Relaxed structures from a DFT study of the etch step NF3(g) → 2 F (each on 1 Zr) + F (on 2 Zr) + N (on 1 O), which forms NO, where the NO is held as a cation (NF3 breaking its N-F bond) on bare monoclinic ZrO2(-111)

They can include metastable forms and reference structures, such as a clean host or a free molecule. Learned potentials proposed many of the starting structures, and made any amorphous part.

A slab (F3NO72Zr36), relaxed in r2SCAN+rVV10 with the first 36 atoms held:
112
Lattice="11.9703 0 0 -4.9808 11.1149 0 0 0 25" pbc="T T F"
O 8.003 3.232 6
O 2.352 6.937 6
O -3.298 10.642 6
O 10.682 0.442 6.446
O 5.031 4.147 6.446
O -0.619 7.852 6.446
O 4.436 0.532 6.537
O -1.214 4.237 6.537
O 5.106 7.942 6.537
O 8.232 0.659 6.927
Zr 9.528 2.347 6.899
O 2.582 4.364 6.927
Zr 3.877 6.052 6.899
O -3.069 8.069 6.927
Zr -1.773 9.757 6.899
O 1.8 2.027 7.142
O 8.12 5.732 7.142
O 2.47 9.437 7.142
Zr 3.832 2.599 7.155
Zr -1.819 6.304 7.155
Zr 4.501 10.009 7.155
Zr 6.307 0.128 7.431
Zr 0.589 0.353 7.428
Zr 0.657 3.833 7.431
Zr 6.909 4.058 7.428
Zr 6.976 7.538 7.431
Zr 1.258 7.763 7.428
O 5.876 2.143 7.948
O 0.226 5.848 7.948
O 6.546 9.553 7.948
O -0.562 2.257 8.149
O 5.758 5.962 8.149
O 0.108 9.667 8.149
O 8.593 3.098 8.498
O 2.943 6.803 8.498
O -2.708 10.508 8.498
O 3.774 2.956 9.139
O -1.877 6.658 9.137
O 4.444 10.36 9.14
O 6.693 0.214 9.511
O 1.042 3.918 9.511
O 7.36 7.625 9.51
O 0.242 0.302 9.737
O 6.561 4.006 9.737
O 0.91 7.712 9.736
Zr 5.54 2.068 10.049
Zr -0.106 5.772 10.051
Zr 6.21 9.477 10.05
O 4.251 0.472 10.205
O -1.396 4.175 10.216
O 4.92 7.881 10.213
Zr -0.277 2.288 10.29
Zr 6.043 5.994 10.289
Zr 0.391 9.699 10.289
Zr 8.617 3.606 10.517
Zr 2.965 7.307 10.52
Zr -2.683 11.019 10.518
O 9.736 1.719 10.595
O 4.091 5.425 10.603
O -1.563 9.133 10.602
Zr 8.449 0.125 10.758
Zr 2.796 3.832 10.761
Zr -2.853 7.536 10.754
O 1.781 1.892 11.073
O 8.1 5.595 11.07
O 2.448 9.296 11.074
O 7.296 1.977 11.298
O 1.649 5.684 11.295
O -4.004 9.389 11.298
O 4.564 2.943 11.669
O -1.091 6.657 11.658
O 5.239 10.359 11.67
O -0.267 2.758 12.316
O 6.069 6.498 12.312
O 0.414 10.207 12.312
O 8.902 3.639 12.659
O 3.249 7.339 12.67
O -2.401 11.052 12.66
O 8.113 0.047 12.857
O 2.458 3.756 12.864
O -3.187 7.459 12.858
Zr 1.431 1.839 13.386
Zr 7.685 2.061 13.378
Zr 7.753 5.542 13.381
Zr 2.037 5.768 13.397
Zr 2.102 9.248 13.376
Zr -3.614 9.476 13.378
Zr -1.147 6.999 13.641
O 0.227 0.163 13.696
Zr 4.513 3.295 13.651
O 6.546 3.866 13.67
O 0.882 7.575 13.656
Zr 5.179 10.707 13.654
O 0.086 5.226 13.807
O 5.762 1.528 13.887
Zr -1.192 3.548 13.903
Zr 5.139 7.254 13.907
O 6.428 8.941 13.875
Zr -0.517 10.957 13.911
O 9.55 1.655 14.277
O 3.934 5.347 14.261
O -1.749 9.071 14.275
O 3.31 1.749 14.366
O -2.342 5.454 14.37
O 3.98 9.161 14.362
O 0.344 2.687 14.813
O 6.663 6.371 14.81
O 1.006 10.065 14.81
N 1.774 6.092 16.022
F 0.548 6.495 16.497
F 2.614 7.06 16.524
F 2.053 5.01 16.797

A slab (F3NO72Zr36), relaxed in r2SCAN+rVV10 with the first 36 atoms held:
112
Lattice="11.9703 0 0 -4.9808 11.1149 0 0 0 25" pbc="T T F"
O 8.003 3.232 6
O 2.352 6.937 6
O -3.298 10.642 6
O 10.682 0.442 6.446
O 5.031 4.147 6.446
O -0.619 7.852 6.446
O 4.436 0.532 6.537
O -1.214 4.237 6.537
O 5.106 7.942 6.537
O 8.232 0.659 6.927
Zr 9.528 2.347 6.899
O 2.582 4.364 6.927
Zr 3.877 6.052 6.899
O -3.069 8.069 6.927
Zr -1.773 9.757 6.899
O 1.8 2.027 7.142
O 8.12 5.732 7.142
O 2.47 9.437 7.142
Zr 3.832 2.599 7.155
Zr -1.819 6.304 7.155
Zr 4.501 10.009 7.155
Zr 6.307 0.128 7.431
Zr 0.589 0.353 7.428
Zr 0.657 3.833 7.431
Zr 6.909 4.058 7.428
Zr 6.976 7.538 7.431
Zr 1.258 7.763 7.428
O 5.876 2.143 7.948
O 0.226 5.848 7.948
O 6.546 9.553 7.948
O -0.562 2.257 8.149
O 5.758 5.962 8.149
O 0.108 9.667 8.149
O 8.593 3.098 8.498
O 2.943 6.803 8.498
O -2.708 10.508 8.498
O 3.773 2.954 9.137
O -1.876 6.656 9.14
O 4.445 10.366 9.139
O 6.692 0.213 9.512
O 1.042 3.92 9.51
O 7.363 7.624 9.511
O 0.241 0.301 9.738
O 6.561 4.007 9.737
O 0.911 7.711 9.737
Zr -0.109 5.771 10.05
Zr 6.21 9.478 10.05
Zr 5.541 2.069 10.053
O 4.253 0.471 10.214
O -1.399 4.177 10.21
O 4.919 7.883 10.202
Zr -0.277 2.289 10.29
Zr 6.041 5.994 10.289
Zr 0.392 9.698 10.289
Zr 8.617 3.605 10.518
Zr 2.967 7.314 10.518
Zr -2.684 11.016 10.517
O 9.742 1.719 10.602
O 4.088 5.429 10.604
O -1.565 9.129 10.595
Zr 8.448 0.126 10.759
Zr 2.8 3.83 10.758
Zr -2.852 7.535 10.758
O 1.78 1.891 11.071
O 8.098 5.593 11.072
O 2.45 9.302 11.073
O 7.302 1.978 11.294
O 1.646 5.683 11.3
O -4.005 9.387 11.298
O 4.556 2.95 11.66
O -1.081 6.653 11.671
O 5.234 10.352 11.671
O -0.252 2.793 12.312
O 6.067 6.514 12.309
O 0.403 10.171 12.315
O 8.906 3.636 12.661
O 3.248 7.349 12.66
O -2.402 11.048 12.657
O 8.11 0.052 12.861
O 2.465 3.754 12.864
O -3.187 7.458 12.858
Zr 1.432 1.838 13.382
Zr 7.684 2.067 13.382
Zr 7.751 5.542 13.373
Zr 2.034 5.772 13.38
Zr 2.099 9.25 13.385
Zr -3.619 9.471 13.379
O 6.535 3.87 13.619
O 0.222 0.163 13.669
Zr 4.503 3.297 13.652
Zr -1.142 7 13.654
O 0.894 7.575 13.694
Zr 5.179 10.709 13.654
O 5.737 1.525 13.803
Zr -1.186 3.547 13.908
O 0.106 5.237 13.878
Zr 5.132 7.255 13.909
O 6.429 8.942 13.894
Zr -0.526 10.958 13.9
O 9.567 1.655 14.268
O 3.9 5.371 14.277
O -1.752 9.069 14.278
O 3.307 1.742 14.371
O -2.343 5.453 14.362
O 3.977 9.162 14.366
O 0.34 2.665 14.81
O 6.651 6.355 14.806
O 1.011 10.099 14.812
F 7.273 2.167 16.131
F 5.383 3.241 16.229
N 5.949 2.001 16.585
F 6.111 2.16 17.921

A slab (F3NO72Zr36), relaxed in r2SCAN+rVV10 with the first 36 atoms held:
112
Lattice="11.9703 0 0 -4.9808 11.1149 0 0 0 25" pbc="T T F"
O 8.003 3.232 6
O 2.352 6.937 6
O -3.298 10.642 6
O 10.682 0.442 6.446
O 5.031 4.147 6.446
O -0.619 7.852 6.446
O 4.436 0.532 6.537
O -1.214 4.237 6.537
O 5.106 7.942 6.537
O 8.232 0.659 6.927
Zr 9.528 2.347 6.899
O 2.582 4.364 6.927
Zr 3.877 6.052 6.899
O -3.069 8.069 6.927
Zr -1.773 9.757 6.899
O 1.8 2.027 7.142
O 8.12 5.732 7.142
O 2.47 9.437 7.142
Zr 3.832 2.599 7.155
Zr -1.819 6.304 7.155
Zr 4.501 10.009 7.155
Zr 6.307 0.128 7.431
Zr 0.589 0.353 7.428
Zr 0.657 3.833 7.431
Zr 6.909 4.058 7.428
Zr 6.976 7.538 7.431
Zr 1.258 7.763 7.428
O 5.876 2.143 7.948
O 0.226 5.848 7.948
O 6.546 9.553 7.948
O -0.562 2.257 8.149
O 5.758 5.962 8.149
O 0.108 9.667 8.149
O 8.593 3.098 8.498
O 2.943 6.803 8.498
O -2.708 10.508 8.498
O 3.774 2.955 9.14
O -1.875 6.658 9.139
O 4.445 10.366 9.138
O 6.692 0.216 9.511
O 1.045 3.919 9.512
O 7.363 7.624 9.51
O 0.242 0.303 9.738
O 6.561 4.007 9.738
O 0.91 7.711 9.738
Zr -0.108 5.771 10.049
Zr 6.21 9.477 10.049
Zr 5.538 2.07 10.054
O 4.25 0.472 10.207
O -1.399 4.177 10.204
O 4.92 7.883 10.202
Zr -0.277 2.291 10.29
Zr 6.042 5.994 10.289
Zr 0.391 9.7 10.288
Zr 8.617 3.608 10.518
Zr 2.967 7.315 10.516
Zr -2.684 11.016 10.518
O 9.741 1.721 10.604
O 4.089 5.428 10.605
O -1.563 9.129 10.601
Zr 8.448 0.126 10.756
Zr 2.805 3.828 10.766
Zr -2.852 7.534 10.757
O 1.778 1.892 11.076
O 8.098 5.596 11.072
O 2.447 9.305 11.066
O 7.299 1.979 11.296
O 1.647 5.68 11.298
O -4.006 9.385 11.297
O 4.566 2.943 11.675
O -1.085 6.646 11.671
O 5.233 10.352 11.67
O -0.256 2.8 12.313
O 6.063 6.504 12.311
O 0.411 10.199 12.31
O 8.902 3.642 12.659
O 3.245 7.356 12.652
O -2.404 11.045 12.654
O 8.112 0.051 12.858
O 2.471 3.757 12.873
O -3.188 7.459 12.86
Zr 1.431 1.838 13.377
Zr 7.683 2.066 13.375
Zr 7.748 5.546 13.38
Zr 2.031 5.777 13.375
Zr 2.1 9.252 13.378
Zr -3.62 9.473 13.377
O 0.219 0.166 13.667
Zr 4.512 3.293 13.675
O 6.541 3.869 13.661
Zr -1.144 7.002 13.654
O 0.887 7.578 13.671
Zr 5.177 10.708 13.652
O 5.755 1.53 13.87
Zr -1.187 3.551 13.911
O 0.107 5.241 13.892
Zr 5.126 7.257 13.907
O 6.426 8.947 13.888
Zr -0.522 10.955 13.906
O 9.552 1.662 14.275
O 3.891 5.398 14.277
O -1.751 9.07 14.277
O 3.3 1.73 14.359
O -2.344 5.455 14.364
O 3.976 9.161 14.363
O 0.34 2.666 14.811
O 6.65 6.368 14.808
O 1.005 10.077 14.807
F 4.843 3.393 16.178
N 3.504 3.619 16.692
F 3.368 2.554 17.522
F 3.738 4.641 17.558
